Relaxed crystal structures

Ni2Te3 (R-3m), relaxed in r2SCAN+rVV10:
{"group": "R-3m", "cell": {"a": 3.834, "c": 50.484}, "sites": [["Ni", "6c", 0, 0, 0.0526], ["Ni", "6c", 0, 0, 0.156], ["Te", "6c", 0, 0, 0.2548], ["Te", "6c", 0, 0, 0.3603], ["Te", "6c", 0, 0, 0.4667]]}

NiHf2Te2 (P63/mmc), relaxed in r2SCAN+rVV10:
{"group": "P6_3/mmc", "cell": {"a": 3.739, "c": 20.153}, "sites": [["Hf", "4e", 0, 0, 0.1705], ["Ni", "2c", "1/3", "2/3", 0.25], ["Te", "4f", "1/3", "2/3", 0.5793]]}

NiTaTe (P21/m), relaxed in r2SCAN+rVV10:
{"group": "P2_1/m", "cell": {"a": 6.561, "b": 3.457, "c": 10.424, "beta": 92.47}, "sites": [["Ta", "2e", 0.8663, 0.25, 0.0596], ["Ta", "2e", 0.3924, 0.25, 0.0991], ["Ni", "2e", 0.0772, 0.75, 0.1943], ["Ni", "2e", 0.6882, 0.75, 0.1902], ["Te", "2e", 0.8957, 0.25, 0.3341], ["Te", "2e", 0.3936, 0.75, 0.3288]]}

Ni3IrTa2Te4 (P21/m), relaxed in r2SCAN+rVV10:
{"group": "P2_1/m", "cell": {"a": 6.575, "b": 7.075, "c": 8.843, "beta": 97.81}, "sites": [["Ta", "4f", 0.2591, 0.003, 0.0472], ["Ir", "2e", 0.968, 0.25, 0.1256], ["Ni", "2e", 0.9649, 0.75, 0.1488], ["Ni", "2e", 0.5761, 0.25, 0.1349], ["Ni", "2e", 0.5811, 0.75, 0.1288], ["Te", "4f", 0.7894, 0.9976, 0.2938], ["Te", "2e", 0.315, 0.25, 0.3152], ["Te", "2e", 0.3079, 0.75, 0.3051]]}

Ni2TaTe3 (P21/m), relaxed in r2SCAN+rVV10:
{"group": "P2_1/m", "cell": {"a": 10.632, "b": 3.699, "c": 7.617, "beta": 114.18}, "sites": [["Ta", "2e", 0.8004, 0.25, 0.0095], ["Ni", "2e", 0.9325, 0.75, 0.8931], ["Ni", "2e", 0.5918, 0.75, -0.0048], ["Te", "2e", 0.9963, 0.75, 0.2741], ["Te", "2e", 0.6683, 0.75, 0.72], ["Te", "2e", 0.6614, 0.25, 0.2394]]}

NiRuTaTe2 (P21), relaxed in r2SCAN+rVV10:
{"group": "P2_1", "cell": {"a": 6.742, "b": 6.621, "c": 9.238, "beta": 98.75}, "sites": [["Ta", "2a", 0.2553, 0, 0.0266], ["Ta", "2a", 0.2609, 0.5002, 0.0542], ["Ru", "2a", 0.9717, 0.219, 0.132], ["Ni", "2a", 0.9761, 0.7924, 0.1479], ["Ni", "2a", 0.5855, 0.2065, 0.1479], ["Ru", "2a", 0.5832, 0.7817, 0.1316], ["Te", "2a", 0.8199, -0.0009, 0.3307], ["Te", "2a", 0.8072, 0.4993, 0.288], ["Te", "2a", 0.322, 0.249, 0.3102], ["Te", "2a", 0.3076, 0.7509, 0.3099]]}

NiOsTaTe2 (P21), relaxed in r2SCAN+rVV10:
{"group": "P2_1", "cell": {"a": 6.737, "b": 6.652, "c": 9.274, "beta": 98.63}, "sites": [["Ta", "2a", 0.2547, 0, 0.0234], ["Ta", "2a", 0.2611, 0.5001, 0.0554], ["Os", "2a", 0.9721, 0.22, 0.1317], ["Ni", "2a", 0.9767, 0.7953, 0.1497], ["Ni", "2a", 0.5854, 0.2032, 0.1501], ["Os", "2a", 0.5822, 0.7807, 0.1313], ["Te", "2a", 0.8197, -0.0014, 0.3317], ["Te", "2a", 0.8064, 0.4987, 0.2904], ["Te", "2a", 0.3225, 0.2499, 0.3118], ["Te", "2a", 0.3067, 0.7498, 0.3114]]}

Ni5Os3Ta4Te8 (P1), relaxed in r2SCAN+rVV10:
{"group": "P1", "cell": {"a": 6.715, "b": 6.707, "c": 9.166, "alpha": 90.4, "beta": 98.61, "gamma": 90.07}, "sites": [["Ta", "1a", 0.255, 0, 0.028], ["Ta", "1a", 0.7485, 0.5014, 0.971], ["Ta", "1a", 0.2672, 0.5028, 0.0564], ["Ta", "1a", 0.7492, -0.0048, 0.944], ["Os", "1a", 0.9738, 0.2267, 0.1304], ["Os", "1a", 0.0325, 0.7203, 0.87], ["Os", "1a", 0.5859, 0.7814, 0.1304], ["Ni", "1a", 0.4207, 0.2747, 0.874], ["Ni", "1a", 0.9803, 0.7959, 0.1511], ["Ni", "1a", 0.0363, 0.2926, 0.8526], ["Ni", "1a", 0.5844, 0.2053, 0.1425], ["Ni", "1a", 0.4183, 0.7188, 0.8542], ["Te", "1a", 0.8208, 1.0058, 0.3314], ["Te", "1a", 0.1954, 0.4997, 0.6769], ["Te", "1a", 0.8071, 0.5029, 0.291], ["Te", "1a", 0.1986, 0.0081, 0.7164], ["Te", "1a", 0.3263, 0.2526, 0.3109], ["Te", "1a", 0.6811, 0.746, 0.6877], ["Te", "1a", 0.3097, 0.753, 0.3129], ["Te", "1a", 0.6872, 0.2579, 0.6995]]}

NiRuTaTe2 (P-1), relaxed in r2SCAN+rVV10:
{"group": "P-1", "cell": {"a": 6.696, "b": 6.594, "c": 9.317, "alpha": 90.96, "beta": 98.84, "gamma": 90.07}, "sites": [["Ta", "2i", 0.2547, 0.75, 0.021], ["Ta", "2i", 0.2618, 0.2511, 0.0571], ["Ru", "2i", 0.9664, 0.9694, 0.1412], ["Ni", "2i", 0.984, 0.5463, 0.138], ["Ni", "2i", 0.5757, 0.9593, 0.1381], ["Ru", "2i", 0.5939, 0.5381, 0.1413], ["Te", "2i", 0.8237, 0.7562, 0.3371], ["Te", "2i", 0.8066, 0.254, 0.2904], ["Te", "2i", 0.3228, 0.0044, 0.3081], ["Te", "2i", 0.3091, 0.5084, 0.3087]]}

NiRuTaTe2 (P1), relaxed in r2SCAN+rVV10:
{"group": "P1", "cell": {"a": 6.743, "b": 6.618, "c": 9.469, "alpha": 80.8, "beta": 102.32, "gamma": 89.98}, "sites": [["Ta", "1a", 0.2578, 0.9947, 0.0265], ["Ta", "1a", 0.7421, 0.5073, 0.9734], ["Ta", "1a", 0.2656, 0.4879, 0.0536], ["Ta", "1a", 0.7334, 0.0141, 0.9461], ["Ru", "1a", 0.9835, 0.1904, 0.1316], ["Ru", "1a", 0.0162, 0.7507, 0.8682], ["Ru", "1a", 0.5957, 0.7522, 0.1321], ["Ru", "1a", 0.4053, 0.3113, 0.8685], ["Ni", "1a", 0.9898, 0.7594, 0.1481], ["Ni", "1a", 0.01, 0.327, 0.852], ["Ni", "1a", 0.5986, 0.1748, 0.1487], ["Ni", "1a", 0.4004, 0.7424, 0.8522], ["Te", "1a", 0.8493, 0.9263, 0.3304], ["Te", "1a", 0.1502, 0.5754, 0.6701], ["Te", "1a", 0.8359, 0.4345, 0.2889], ["Te", "1a", 0.1625, 0.0675, 0.7109], ["Te", "1a", 0.3491, 0.1797, 0.3111], ["Te", "1a", 0.6494, 0.8212, 0.6907], ["Te", "1a", 0.3359, 0.6799, 0.3096], ["Te", "1a", 0.6642, 0.3228, 0.6889]]}
